Relaxed structures: Pm-3m TbZn(110) on Im-3m Ra(110)

2 cells of TbZn(110) on 2 of Ra(110), with [1-10] along [001]; the film is strained by +3.6% and +3.6% in the plane and −2.6% along its normal. The learned potential PET-MAD placed the film on the substrate, for up to three pairs of terminations. DFT then relaxed up to 6 Å on each side of the interface, with the rest of the substrate held and the rest of the film rigid, and the same atoms of each slab alone.

The interface (8 Ra, 10 Tb and 10 Zn atoms), relaxed in r2SCAN+rVV10:
28
Lattice="3.0004 4.2433 0 -6.0009 4.2433 0 0 0 38.4" pbc="T T F"
Ra -2.94 2.118 7.124
Ra -4.441 6.362 7.124
Ra 0 0 11.027
Ra -1.5 4.243 11.027
Ra -2.97 2.163 14.704
Ra -4.518 6.338 14.713
Ra -1.097 4.326 18.449
Ra -2.915 8.12 18.462
Zn 1.057 4.078 21.481
Zn -1.924 6.207 21.48
Tb -4.875 5.208 21.644
Tb -1.972 2.949 21.654
Zn -0.42 1.964 24.021
Zn -3.426 4.08 24.021
Tb -0.434 5.13 23.983
Tb -3.416 7.278 23.977
Tb -1.925 3.02 26.449
Zn 1.076 4.081 26.449
Tb -4.925 5.142 26.449
Zn -1.924 6.203 26.449
Zn -0.423 1.96 28.916
Zn -3.423 4.082 28.916
Tb -0.422 5.141 28.882
Tb -3.423 7.262 28.882
Tb -1.925 3.022 31.277
Zn 1.075 4.081 31.277
Tb -4.926 5.144 31.277
Zn -1.925 6.203 31.277

The strained slab of Pm-3m TbZn(110) alone (10 Tb and 10 Zn atoms), relaxed in r2SCAN+rVV10:
20
Lattice="3.0004 4.2433 0 -6.0009 4.2433 0 0 0 23.04" pbc="T T F"
Tb -1.895 3.017 6.722
Zn 1.106 4.078 6.682
Tb -4.895 5.139 6.722
Zn -1.895 6.2 6.682
Zn -0.394 1.956 9.067
Zn -3.395 4.078 9.067
Tb -0.395 5.139 9.067
Tb -3.395 7.26 9.067
Tb -1.896 3.016 11.519
Zn 1.105 4.077 11.519
Tb -4.896 5.138 11.519
Zn -1.896 6.199 11.519
Zn -0.394 1.956 13.987
Zn -3.395 4.077 13.987
Tb -0.394 5.136 13.952
Tb -3.394 7.258 13.952
Tb -1.897 3.018 16.347
Zn 1.104 4.077 16.348
Tb -4.897 5.14 16.347
Zn -1.897 6.198 16.348
